Relaxed structures from a DFT study of these cases:
- MoOF4 adsorbed on AlN(0001), with NH2 on three in four of the top Al atoms and NH3 on the rest
- the reaction N-H* + MoOF4 → N-MoOF3* + HF on AlN(0001), with NH2 on three in four of the top Al atoms and NH3 on the rest
- the reaction N-H* + MoOF4 → N-MoF4(OH)* on AlN(0001), with NH2 on three in four of the top Al atoms and NH3 on the rest

They can include metastable forms and reference structures, such as a clean host or a free molecule. Learned potentials proposed many of the starting structures, and made any amorphous part.

A slab (Al48F4H36MoN60O), relaxed in r2SCAN+rVV10 with the first 57 atoms held:
150
Lattice="10.7517 0 0 -5.3759 9.3113 0 0 0 30" pbc="T T F"
H 1.787 0.009 6
H -0.886 1.552 6
H 1.786 3.095 6
H 7.163 3.113 6
H 4.49 4.656 6
H 1.787 6.216 6
H 7.163 6.199 6
H -0.885 7.759 6
H 1.787 9.303 6
N 7.169 0.002 7.022
N 4.48 1.552 7.023
N 9.854 1.552 7.022
N 1.793 3.106 7.022
N 7.169 3.103 7.022
N -0.896 4.656 7.023
N 4.478 4.656 7.022
N -3.583 6.209 7.023
N 1.793 6.206 7.022
N -0.897 7.76 7.023
N 4.48 7.759 7.023
N -3.583 9.31 7.023
Al 3.621 0.063 7.587
Al 0.896 1.552 7.617
Al 6.199 1.552 7.587
Al 3.62 3.04 7.587
Al -1.755 3.167 7.587
Al 0.823 4.656 7.587
Al 6.272 4.656 7.617
Al -1.755 6.144 7.587
Al 3.62 6.271 7.587
Al 0.896 7.76 7.617
Al 6.199 7.759 7.587
Al 3.621 9.248 7.587
N 3.584 0 9.482
N 8.96 0 9.482
N 0.896 1.552 9.482
N 6.272 1.552 9.482
N -1.792 3.104 9.482
N 3.584 3.104 9.482
N 0.896 4.656 9.482
N 6.272 4.656 9.482
N -1.792 6.208 9.482
N 3.584 6.208 9.482
N -4.48 7.759 9.482
N 0.896 7.759 9.482
Al 1.792 0 10.07
Al 7.168 0 10.07
Al -0.896 1.552 10.07
Al 4.48 1.552 10.07
Al 1.792 3.104 10.07
Al 7.168 3.104 10.07
Al -0.896 4.656 10.07
Al 4.48 4.656 10.07
Al -3.584 6.208 10.07
Al 1.792 6.208 10.07
Al -0.896 7.759 10.07
Al 4.48 7.759 10.07
N 1.79 0.006 11.944
N 7.164 6.203 11.946
N -0.887 7.758 11.947
N -0.893 1.548 11.952
N 4.482 1.554 11.959
N 1.789 3.103 11.951
N 7.163 3.106 11.95
N -0.894 4.655 11.953
N 4.482 4.656 11.951
N 1.791 6.212 11.956
N 4.478 7.761 11.96
N 1.791 9.306 11.95
Al 8.952 0.003 12.573
Al 6.281 1.547 12.564
Al 0.897 1.553 12.581
Al 3.579 3.11 12.564
Al 8.957 3.099 12.556
Al 0.899 4.658 12.567
Al 6.269 4.656 12.581
Al -1.795 6.211 12.553
Al 3.584 6.203 12.57
Al -4.473 7.762 12.555
Al 0.899 7.762 12.588
Al -1.794 9.304 12.55
N 3.576 3.106 14.448
N 8.956 3.1 14.429
N -1.796 6.211 14.426
N -4.467 7.767 14.43
N -1.793 9.302 14.422
N 8.945 0.002 14.464
N 6.282 1.541 14.451
N 0.899 1.555 14.459
N 0.894 4.663 14.454
N 6.268 4.656 14.458
N 3.591 6.203 14.456
N 0.901 7.765 14.473
Al 4.479 1.545 14.954
Al -0.908 4.655 14.978
Al 4.493 7.761 14.981
Al 1.801 0.008 15.066
Al 7.157 0.003 15.119
Al -0.896 1.558 15.071
Al 1.783 3.108 15.087
Al 7.171 3.106 15.073
Al 4.484 4.645 15.092
Al -3.584 6.208 15.06
Al 1.799 6.212 15.078
Al -0.897 7.757 15.06
N 1.909 0.101 16.923
N -0.826 1.503 16.92
N 4.473 1.492 16.874
N 1.663 3.173 16.93
N 7.213 3.181 16.917
N 4.52 4.525 16.937
N -0.999 4.67 16.913
N 7.089 6.245 16.919
N 1.922 6.31 16.917
N -0.869 7.674 16.905
N 4.668 7.791 16.905
H 5.541 7.266 17.144
H 2.006 8.224 17.134
N 1.9 9.254 17.064
H 8.232 0.286 17.186
H 3.59 1.03 17.174
H 5.264 0.963 17.238
H -0.013 2.052 17.205
H -1.89 4.206 17.184
H -0.987 5.653 17.232
H 4.752 8.772 17.215
H 1.115 0.581 17.333
H 4.538 2.44 17.253
H 6.318 3.533 17.253
H -0.215 4.147 17.308
H 7.075 5.311 17.315
H 2.7 5.821 17.34
H -2.848 6.677 17.344
H 0.012 7.893 17.346
H 7.357 2.324 17.431
H 1.784 4.078 17.365
H 3.698 4.213 17.431
H 3.883 7.381 17.402
H -1.548 8.224 17.415
H -3.456 8.519 17.4
H 9.175 1.907 17.463
H 2.041 2.46 17.538
H 5.033 5.172 17.52
H 1.145 6.292 17.561
F 8.086 1.562 19.348
F 5.557 0.967 19.363
F 0.78 7.754 19.355
F 3.298 8.337 19.352
Mo 7.119 0.005 19.652
O 7.13 0.005 21.311

A slab (Al48F4H36MoN60O), relaxed in r2SCAN+rVV10 with the first 57 atoms held:
150
Lattice="10.7517 0 0 -5.3759 9.3113 0 0 0 30" pbc="T T F"
H 1.787 0.009 6
H -0.886 1.552 6
H 1.786 3.095 6
H 7.163 3.113 6
H 4.49 4.656 6
H 1.787 6.216 6
H 7.163 6.199 6
H -0.885 7.759 6
H 1.787 9.303 6
N 7.169 0.002 7.022
N 4.48 1.552 7.023
N 9.854 1.552 7.022
N 1.793 3.106 7.022
N 7.169 3.103 7.022
N -0.896 4.656 7.023
N 4.478 4.656 7.022
N -3.583 6.209 7.023
N 1.793 6.206 7.022
N -0.897 7.76 7.023
N 4.48 7.759 7.023
N -3.583 9.31 7.023
Al 3.621 0.063 7.587
Al 0.896 1.552 7.617
Al 6.199 1.552 7.587
Al 3.62 3.04 7.587
Al -1.755 3.167 7.587
Al 0.823 4.656 7.587
Al 6.272 4.656 7.617
Al -1.755 6.144 7.587
Al 3.62 6.271 7.587
Al 0.896 7.76 7.617
Al 6.199 7.759 7.587
Al 3.621 9.248 7.587
N 3.584 0 9.482
N 8.96 0 9.482
N 0.896 1.552 9.482
N 6.272 1.552 9.482
N -1.792 3.104 9.482
N 3.584 3.104 9.482
N 0.896 4.656 9.482
N 6.272 4.656 9.482
N -1.792 6.208 9.482
N 3.584 6.208 9.482
N -4.48 7.759 9.482
N 0.896 7.759 9.482
Al 1.792 0 10.07
Al 7.168 0 10.07
Al -0.896 1.552 10.07
Al 4.48 1.552 10.07
Al 1.792 3.104 10.07
Al 7.168 3.104 10.07
Al -0.896 4.656 10.07
Al 4.48 4.656 10.07
Al -3.584 6.208 10.07
Al 1.792 6.208 10.07
Al -0.896 7.759 10.07
Al 4.48 7.759 10.07
N 1.791 0.007 11.946
N 7.161 6.203 11.945
N -0.89 7.757 11.946
N 7.164 -0.001 11.951
N -0.892 1.548 11.951
N 4.48 1.554 11.958
N 1.787 3.104 11.952
N 7.169 3.108 11.952
N -0.895 4.655 11.957
N 4.483 4.65 11.952
N 1.795 6.213 11.95
N 4.478 7.759 11.957
Al 8.954 0.003 12.567
Al 0.896 1.554 12.583
Al 6.277 1.555 12.567
Al 3.575 3.107 12.57
Al 8.961 3.096 12.564
Al 0.903 4.662 12.565
Al 6.27 4.654 12.583
Al -1.799 6.212 12.55
Al 3.587 6.199 12.567
Al -4.474 7.763 12.555
Al 0.899 7.76 12.579
Al -1.793 9.305 12.554
N -1.781 3.095 14.448
N -1.807 6.212 14.425
N -4.469 7.769 14.43
N -1.789 9.298 14.43
N 0.897 1.555 14.462
N 6.274 1.562 14.451
N 3.562 3.099 14.457
N 0.899 4.678 14.451
N 6.271 4.653 14.461
N 3.6 6.192 14.451
N 0.899 7.76 14.456
N 3.572 9.308 14.451
Al 4.474 1.544 14.976
Al -0.902 4.666 14.96
Al 4.489 7.758 14.973
Al 1.802 0.005 15.067
Al 7.155 0.004 15.089
Al 9.86 1.537 15.088
Al 1.764 3.114 15.088
Al 7.179 3.11 15.083
Al 4.487 4.631 15.09
Al 1.812 6.227 15.082
Al 7.158 6.213 15.065
Al -0.895 7.748 15.053
N 7.005 0.045 16.932
N 1.875 0.122 16.924
N 9.879 1.374 16.928
N 4.423 1.46 16.906
N 1.557 3.187 16.929
N 7.319 3.21 16.922
N 4.531 4.431 16.93
N -0.969 4.753 16.91
N 7.02 6.224 16.921
N 1.966 6.354 16.919
N -0.83 7.603 16.909
N 4.584 7.746 16.903
H -1.891 4.341 17.145
H -0.888 5.779 17.131
H 1.015 0.568 17.24
H 5.197 0.862 17.217
H 3.509 1.036 17.177
H -0.185 4.178 17.243
H 5.416 7.174 17.169
H -0.003 8.095 17.243
H 4.705 8.714 17.22
H 4.536 2.406 17.28
H 7.045 5.265 17.261
H 3.712 7.358 17.274
H 7.167 0.902 17.439
H 9.049 1.048 17.402
H 7.974 2.621 17.415
H 1.754 4.051 17.415
H 3.678 4.154 17.395
H 2.633 5.742 17.37
H -3.005 6.693 17.446
H -1.589 8.013 17.437
H -3.473 8.562 17.437
H -0.394 2.053 17.502
H 1.818 2.409 17.521
H 6.481 3.337 17.474
H 5.035 5.077 17.522
H 1.162 6.448 17.522
H 1.962 8.561 17.463
F 0.483 5.437 19.539
F -0.715 3.194 19.556
F 7.809 4.387 19.701
F -1.768 6.616 19.669
Mo -1.209 4.903 20.082
O -1.119 4.872 21.732

A slab (Al48F4H36MoN60O), relaxed in r2SCAN+rVV10 with the first 57 atoms held:
150
Lattice="10.7517 0 0 -5.3759 9.3113 0 0 0 30" pbc="T T F"
H 1.787 0.009 6
H -0.886 1.552 6
H 1.786 3.095 6
H 7.163 3.113 6
H 4.49 4.656 6
H 1.787 6.216 6
H 7.163 6.199 6
H -0.885 7.759 6
H 1.787 9.303 6
N 7.169 0.002 7.022
N 4.48 1.552 7.023
N 9.854 1.552 7.022
N 1.793 3.106 7.022
N 7.169 3.103 7.022
N -0.896 4.656 7.023
N 4.478 4.656 7.022
N -3.583 6.209 7.023
N 1.793 6.206 7.022
N -0.897 7.76 7.023
N 4.48 7.759 7.023
N -3.583 9.31 7.023
Al 3.621 0.063 7.587
Al 0.896 1.552 7.617
Al 6.199 1.552 7.587
Al 3.62 3.04 7.587
Al -1.755 3.167 7.587
Al 0.823 4.656 7.587
Al 6.272 4.656 7.617
Al -1.755 6.144 7.587
Al 3.62 6.271 7.587
Al 0.896 7.76 7.617
Al 6.199 7.759 7.587
Al 3.621 9.248 7.587
N 3.584 0 9.482
N 8.96 0 9.482
N 0.896 1.552 9.482
N 6.272 1.552 9.482
N -1.792 3.104 9.482
N 3.584 3.104 9.482
N 0.896 4.656 9.482
N 6.272 4.656 9.482
N -1.792 6.208 9.482
N 3.584 6.208 9.482
N -4.48 7.759 9.482
N 0.896 7.759 9.482
Al 1.792 0 10.07
Al 7.168 0 10.07
Al -0.896 1.552 10.07
Al 4.48 1.552 10.07
Al 1.792 3.104 10.07
Al 7.168 3.104 10.07
Al -0.896 4.656 10.07
Al 4.48 4.656 10.07
Al -3.584 6.208 10.07
Al 1.792 6.208 10.07
Al -0.896 7.759 10.07
Al 4.48 7.759 10.07
N 1.795 0.007 11.949
N -0.892 1.548 11.949
N 1.786 3.102 11.947
N 7.167 3.108 11.948
N 4.484 4.653 11.947
N 7.165 6.203 11.949
N -0.89 7.758 11.948
N 4.479 1.551 11.961
N -0.897 4.657 11.959
N 1.793 6.215 11.951
N 4.48 7.76 11.955
N 1.787 9.307 11.953
Al 8.954 0.003 12.566
Al 0.896 1.553 12.581
Al 6.278 1.555 12.564
Al 3.575 3.109 12.562
Al 8.959 3.095 12.562
Al 0.904 4.66 12.559
Al 6.271 4.653 12.581
Al -1.796 6.217 12.56
Al 3.587 6.201 12.561
Al -4.473 7.763 12.554
Al 0.893 7.759 12.587
Al -1.79 9.301 12.567
N 6.276 1.563 14.445
N -1.786 3.094 14.442
N 3.563 3.105 14.442
N 0.904 4.672 14.438
N -1.798 6.22 14.444
N 3.598 6.198 14.442
N -4.47 7.769 14.428
N 3.572 9.308 14.449
N 0.896 1.553 14.459
N 6.27 4.653 14.457
N 0.887 7.756 14.472
N -1.781 9.29 14.454
Al -0.895 4.659 14.949
Al 4.477 1.555 14.963
Al 4.488 7.759 14.974
Al 1.796 0.004 15.069
Al 7.156 0.005 15.083
Al 9.857 1.54 15.089
Al 1.768 3.111 15.081
Al 7.178 3.112 15.086
Al 4.483 4.641 15.08
Al 1.813 6.219 15.073
Al 7.154 6.212 15.064
Al -0.893 7.74 15.104
N 1.866 0.127 16.922
N 6.991 0.069 16.918
N 9.865 1.394 16.929
N 4.411 1.607 16.885
N 1.569 3.196 16.916
N 7.288 3.216 16.928
N 4.523 4.485 16.924
N -0.956 4.713 16.866
N 7.018 6.225 16.906
N 1.916 6.363 16.9
N 4.578 7.759 16.903
N -0.882 7.811 17.055
H -0.04 8.411 17.139
H 1.044 0.646 17.226
H 3.514 1.197 17.199
H 4.496 2.595 17.172
H -0.185 4.152 17.245
H -1.858 4.313 17.166
H -0.897 5.667 17.223
H 5.402 7.181 17.174
H -1.656 8.466 17.197
H 4.705 8.728 17.22
H 5.175 1.073 17.298
H 7.106 5.275 17.26
H 3.705 7.377 17.274
H 7.1 0.953 17.394
H 9.036 1.08 17.412
H 7.941 2.635 17.433
H 1.74 4.092 17.352
H 3.66 4.308 17.418
H -3.063 6.76 17.438
H -0.391 2.076 17.488
H 1.881 2.463 17.538
H 6.447 3.352 17.473
H 5.09 5.122 17.468
H 2.55 5.811 17.455
H 1.134 6.621 17.481
H -3.55 8.594 17.477
H 1.967 8.632 17.498
F -2.701 7.642 19.344
F 4.497 0.189 19.356
F -0.827 5.833 19.392
F 0.965 7.692 19.388
Mo -0.872 7.67 19.674
O -0.899 7.689 21.333

A slab (Al48F4H36MoN60O), relaxed in r2SCAN+rVV10 with the first 57 atoms held:
150
Lattice="10.7517 0 0 -5.3759 9.3113 0 0 0 30" pbc="T T F"
H 1.787 0.009 6
H -0.886 1.552 6
H 1.786 3.095 6
H 7.163 3.113 6
H 4.49 4.656 6
H 1.787 6.216 6
H 7.163 6.199 6
H -0.885 7.759 6
H 1.787 9.303 6
N 7.169 0.002 7.022
N 4.48 1.552 7.023
N 9.854 1.552 7.022
N 1.793 3.106 7.022
N 7.169 3.103 7.022
N -0.896 4.656 7.023
N 4.478 4.656 7.022
N -3.583 6.209 7.023
N 1.793 6.206 7.022
N -0.897 7.76 7.023
N 4.48 7.759 7.023
N -3.583 9.31 7.023
Al 3.621 0.063 7.587
Al 0.896 1.552 7.617
Al 6.199 1.552 7.587
Al 3.62 3.04 7.587
Al -1.755 3.167 7.587
Al 0.823 4.656 7.587
Al 6.272 4.656 7.617
Al -1.755 6.144 7.587
Al 3.62 6.271 7.587
Al 0.896 7.76 7.617
Al 6.199 7.759 7.587
Al 3.621 9.248 7.587
N 3.584 0 9.482
N 8.96 0 9.482
N 0.896 1.552 9.482
N 6.272 1.552 9.482
N -1.792 3.104 9.482
N 3.584 3.104 9.482
N 0.896 4.656 9.482
N 6.272 4.656 9.482
N -1.792 6.208 9.482
N 3.584 6.208 9.482
N -4.48 7.759 9.482
N 0.896 7.759 9.482
Al 1.792 0 10.07
Al 7.168 0 10.07
Al -0.896 1.552 10.07
Al 4.48 1.552 10.07
Al 1.792 3.104 10.07
Al 7.168 3.104 10.07
Al -0.896 4.656 10.07
Al 4.48 4.656 10.07
Al -3.584 6.208 10.07
Al 1.792 6.208 10.07
Al -0.896 7.759 10.07
Al 4.48 7.759 10.07
N 1.787 0.01 11.945
N 7.169 3.108 11.949
N 7.163 6.203 11.943
N -0.889 7.757 11.944
N -0.892 1.551 11.955
N 4.482 1.555 11.957
N 1.788 3.103 11.953
N -0.891 4.655 11.958
N 4.482 4.653 11.951
N 1.791 6.208 11.955
N 4.475 7.76 11.955
N 1.79 9.307 11.951
Al -4.477 7.762 12.548
Al -1.794 9.304 12.546
Al 8.955 0.003 12.57
Al 0.896 1.557 12.587
Al 6.281 1.553 12.564
Al 3.577 3.108 12.566
Al 8.959 3.102 12.565
Al 0.903 4.655 12.577
Al 6.271 4.654 12.579
Al -1.798 6.211 12.553
Al 3.584 6.202 12.569
Al 0.898 7.758 12.583
N 6.28 1.556 14.446
N -1.788 3.107 14.446
N -1.805 6.211 14.427
N -4.478 7.765 14.417
N -1.796 9.299 14.413
N 8.952 0.003 14.457
N 0.898 1.564 14.475
N 3.573 3.099 14.454
N 0.907 4.653 14.473
N 6.27 4.653 14.453
N 3.593 6.2 14.453
N 0.896 7.755 14.461
Al 4.48 1.536 14.961
Al -0.9 4.666 14.983
Al 4.487 7.763 14.979
Al 7.154 0.002 15.096
Al 9.85 1.557 15.078
Al 1.806 3.096 15.102
Al 7.172 3.11 15.087
Al 4.49 4.641 15.083
Al 1.806 6.222 15.092
Al 7.153 6.213 15.056
Al -0.903 7.756 15.054
Al -3.581 9.306 15.056
N 7.025 0.01 16.937
N 1.857 0.067 16.897
N 4.404 1.444 16.869
N 9.799 1.429 16.926
N 7.239 3.228 16.931
N 4.481 4.441 16.91
N -1.076 4.817 16.906
N 6.981 6.24 16.91
N 1.889 6.306 16.928
N -0.911 7.646 16.913
N 4.578 7.736 16.914
N 1.693 3.145 17.048
H 3.488 1.029 17.146
H 1.399 4.12 17.147
H -2.01 4.426 17.133
H -1.059 5.852 17.111
H 5.419 7.149 17.15
H 5.161 0.84 17.202
H 8.972 0.901 17.195
H 0.857 2.577 17.18
H 1.086 0.61 17.272
H 4.508 2.372 17.28
H 3.626 4.111 17.333
H 6.958 5.287 17.262
H 3.717 7.338 17.295
H -0.068 8.092 17.267
H 4.722 8.676 17.289
H 6.349 3.383 17.392
H 2.54 5.737 17.447
H -3.018 6.679 17.427
H -1.665 8.157 17.358
H -3.571 8.505 17.405
H 7.101 0.831 17.516
H 7.796 2.583 17.469
H -0.417 4.38 17.539
H 4.903 5.106 17.542
H 1.077 6.47 17.507
H 1.916 8.495 17.456
H -0.91 2.204 17.574
F 0.231 3.823 19.328
F 2.672 4.691 19.326
F 1.08 1.395 19.361
F 3.557 2.25 19.363
Mo 1.904 3.023 19.644
O 1.883 3.063 21.303

A slab (Al48F4H36MoN60O), relaxed in r2SCAN+rVV10 with the first 57 atoms held:
150
Lattice="10.7517 0 0 -5.3759 9.3113 0 0 0 30" pbc="T T F"
H 1.787 0.009 6
H -0.886 1.552 6
H 1.786 3.095 6
H 7.163 3.113 6
H 4.49 4.656 6
H 1.787 6.216 6
H 7.163 6.199 6
H -0.885 7.759 6
H 1.787 9.303 6
N 7.169 0.002 7.022
N 4.48 1.552 7.023
N 9.854 1.552 7.022
N 1.793 3.106 7.022
N 7.169 3.103 7.022
N -0.896 4.656 7.023
N 4.478 4.656 7.022
N -3.583 6.209 7.023
N 1.793 6.206 7.022
N -0.897 7.76 7.023
N 4.48 7.759 7.023
N -3.583 9.31 7.023
Al 3.621 0.063 7.587
Al 0.896 1.552 7.617
Al 6.199 1.552 7.587
Al 3.62 3.04 7.587
Al -1.755 3.167 7.587
Al 0.823 4.656 7.587
Al 6.272 4.656 7.617
Al -1.755 6.144 7.587
Al 3.62 6.271 7.587
Al 0.896 7.76 7.617
Al 6.199 7.759 7.587
Al 3.621 9.248 7.587
N 3.584 0 9.482
N 8.96 0 9.482
N 0.896 1.552 9.482
N 6.272 1.552 9.482
N -1.792 3.104 9.482
N 3.584 3.104 9.482
N 0.896 4.656 9.482
N 6.272 4.656 9.482
N -1.792 6.208 9.482
N 3.584 6.208 9.482
N -4.48 7.759 9.482
N 0.896 7.759 9.482
Al 1.792 0 10.07
Al 7.168 0 10.07
Al -0.896 1.552 10.07
Al 4.48 1.552 10.07
Al 1.792 3.104 10.07
Al 7.168 3.104 10.07
Al -0.896 4.656 10.07
Al 4.48 4.656 10.07
Al -3.584 6.208 10.07
Al 1.792 6.208 10.07
Al -0.896 7.759 10.07
Al 4.48 7.759 10.07
N 1.791 0.008 11.946
N 7.163 0 11.949
N 7.161 6.201 11.945
N -0.889 7.758 11.942
N -0.893 1.549 11.951
N 4.48 1.559 11.961
N 1.788 3.103 11.954
N 7.168 3.11 11.95
N 4.482 4.647 11.955
N -0.893 4.655 11.957
N 1.795 6.211 11.953
N 4.479 7.757 11.954
Al -1.798 6.212 12.548
Al 8.953 0 12.561
Al 0.895 1.554 12.58
Al 6.279 1.558 12.568
Al 3.573 3.108 12.582
Al 8.959 3.098 12.564
Al 0.903 4.66 12.568
Al 6.27 4.653 12.587
Al 3.589 6.198 12.568
Al -4.474 7.761 12.551
Al 0.898 7.76 12.577
Al -1.79 9.306 12.55
N -1.783 3.098 14.446
N -1.802 6.215 14.42
N -4.468 7.768 14.424
N -1.783 9.302 14.421
N 3.573 9.301 14.441
N 0.893 1.555 14.461
N 6.279 1.566 14.45
N 3.55 3.097 14.484
N 0.901 4.669 14.459
N 6.268 4.653 14.466
N 3.604 6.191 14.45
N 0.899 7.76 14.452
Al 4.483 1.542 14.978
Al -0.904 4.668 14.966
Al 4.493 7.757 14.976
Al 1.808 0.001 15.053
Al 7.16 0.002 15.086
Al 9.849 1.532 15.071
Al 1.744 3.105 15.094
Al 7.182 3.115 15.099
Al 4.484 4.633 15.106
Al -3.588 6.214 15.061
Al 1.815 6.231 15.076
Al -0.893 7.752 15.055
N 1.923 0.122 16.898
N 7.027 0.059 16.928
N 4.487 1.436 16.908
N 9.913 1.385 16.901
N 7.33 3.214 16.936
N 4.59 4.499 16.944
N -0.897 4.793 16.888
N 7.071 6.229 16.919
N 1.991 6.354 16.901
N -0.827 7.631 16.911
N 4.622 7.781 16.905
N 1.652 3.155 17.035
H -0.856 5.815 17.129
H 5.293 0.846 17.177
H 3.598 0.971 17.194
H 2.108 4.05 17.209
H 7.148 5.263 17.235
H 5.45 7.213 17.181
H 0.018 8.092 17.239
H 4.753 8.761 17.192
H 1.107 0.613 17.253
H 2.309 2.426 17.301
H 4.592 2.36 17.327
H -0.108 4.301 17.301
H -1.765 4.388 17.252
H 2.721 5.813 17.345
H 3.761 7.41 17.309
H 7.231 0.921 17.413
H 9.091 1.12 17.422
H -0.329 2.08 17.425
H 8.029 2.68 17.43
H 5.227 5.12 17.427
H -2.924 6.702 17.396
H -1.571 8.088 17.422
H -3.444 8.573 17.43
H 6.5 3.32 17.503
H 1.209 6.412 17.537
H 1.989 8.577 17.457
H 3.883 4.22 17.605
F -0.501 3.229 19.341
F 1.182 1.3 19.429
F 3.146 2.999 19.433
F 1.416 4.933 19.377
Mo 1.311 3.115 19.737
O 1.284 3.147 21.393

A slab (Al48F4H36MoN60O), relaxed in r2SCAN+rVV10 with the first 57 atoms held:
150
Lattice="10.7517 0 0 -5.3759 9.3113 0 0 0 30" pbc="T T F"
H 1.787 0.009 6
H -0.886 1.552 6
H 1.786 3.095 6
H 7.163 3.113 6
H 4.49 4.656 6
H 1.787 6.216 6
H 7.163 6.199 6
H -0.885 7.759 6
H 1.787 9.303 6
N 7.169 0.002 7.022
N 4.48 1.552 7.023
N 9.854 1.552 7.022
N 1.793 3.106 7.022
N 7.169 3.103 7.022
N -0.896 4.656 7.023
N 4.478 4.656 7.022
N -3.583 6.209 7.023
N 1.793 6.206 7.022
N -0.897 7.76 7.023
N 4.48 7.759 7.023
N -3.583 9.31 7.023
Al 3.621 0.063 7.587
Al 0.896 1.552 7.617
Al 6.199 1.552 7.587
Al 3.62 3.04 7.587
Al -1.755 3.167 7.587
Al 0.823 4.656 7.587
Al 6.272 4.656 7.617
Al -1.755 6.144 7.587
Al 3.62 6.271 7.587
Al 0.896 7.76 7.617
Al 6.199 7.759 7.587
Al 3.621 9.248 7.587
N 3.584 0 9.482
N 8.96 0 9.482
N 0.896 1.552 9.482
N 6.272 1.552 9.482
N -1.792 3.104 9.482
N 3.584 3.104 9.482
N 0.896 4.656 9.482
N 6.272 4.656 9.482
N -1.792 6.208 9.482
N 3.584 6.208 9.482
N -4.48 7.759 9.482
N 0.896 7.759 9.482
Al 1.792 0 10.07
Al 7.168 0 10.07
Al -0.896 1.552 10.07
Al 4.48 1.552 10.07
Al 1.792 3.104 10.07
Al 7.168 3.104 10.07
Al -0.896 4.656 10.07
Al 4.48 4.656 10.07
Al -3.584 6.208 10.07
Al 1.792 6.208 10.07
Al -0.896 7.759 10.07
Al 4.48 7.759 10.07
N 1.791 0.008 11.945
N -0.89 1.549 11.948
N 7.168 3.108 11.948
N 7.163 6.202 11.942
N -0.888 7.757 11.946
N 4.478 1.555 11.957
N 1.787 3.106 11.955
N -0.891 4.653 11.96
N 4.481 4.653 11.954
N 1.793 6.212 11.954
N 4.477 7.756 11.957
N 1.787 9.309 11.951
Al -1.797 6.21 12.548
Al -4.473 7.762 12.548
Al 8.956 0.004 12.561
Al 0.897 1.555 12.585
Al 6.275 1.556 12.562
Al 3.575 3.106 12.572
Al 8.96 3.094 12.563
Al 0.905 4.663 12.578
Al 6.271 4.654 12.579
Al 3.582 6.2 12.571
Al 0.898 7.759 12.583
Al -1.792 9.304 12.554
N 6.271 1.563 14.443
N 8.965 3.088 14.442
N -1.804 6.207 14.417
N -4.47 7.765 14.42
N -1.788 9.296 14.429
N 3.577 9.309 14.439
N 0.899 1.557 14.464
N 3.566 3.098 14.459
N 0.905 4.684 14.476
N 6.269 4.653 14.455
N 3.587 6.197 14.464
N 0.901 7.76 14.467
Al 4.474 1.541 14.978
Al -0.91 4.657 14.965
Al 4.491 7.761 14.962
Al 1.801 0 15.061
Al 7.16 0.015 15.075
Al 9.86 1.536 15.088
Al 1.773 3.111 15.106
Al 7.174 3.108 15.083
Al 4.489 4.629 15.086
Al 1.805 6.242 15.097
Al 7.162 6.209 15.055
Al -0.901 7.744 15.065
N 7.037 0.005 16.903
N 1.872 0.068 16.92
N 4.437 1.407 16.908
N 9.874 1.353 16.925
N 1.59 3.089 16.946
N 7.282 3.188 16.926
N 4.519 4.472 16.92
N -0.999 4.685 16.886
N 7.041 6.22 16.912
N -0.875 7.574 16.91
N 4.619 7.732 16.88
N 1.899 6.216 17.042
H 2.705 5.588 17.136
H 5.481 7.187 17.127
H 1.002 0.486 17.248
H 5.212 0.786 17.183
H 3.525 0.981 17.181
H -1.912 4.282 17.158
H 7.028 5.257 17.242
H -0.951 5.678 17.198
H 4.727 8.705 17.196
H 4.561 2.322 17.337
H -0.25 4.113 17.287
H 1.093 5.633 17.254
H 0 7.922 17.284
H 9.039 1.017 17.382
H 1.779 2.203 17.401
H 7.903 2.564 17.419
H 6.426 3.317 17.449
H 3.762 4.06 17.443
H -2.914 6.628 17.388
H 3.821 7.341 17.366
H -1.58 8.076 17.437
H -3.474 8.483 17.39
H 1.882 8.475 17.415
H 7.168 0.806 17.498
H -0.403 2.03 17.507
H 5.029 5.094 17.53
H 1.916 3.805 17.576
F 2.847 4.914 19.401
F 0.316 5.395 19.352
F 3.321 7.47 19.393
F 0.782 7.939 19.394
Mo 1.81 6.436 19.707
O 1.803 6.423 21.365
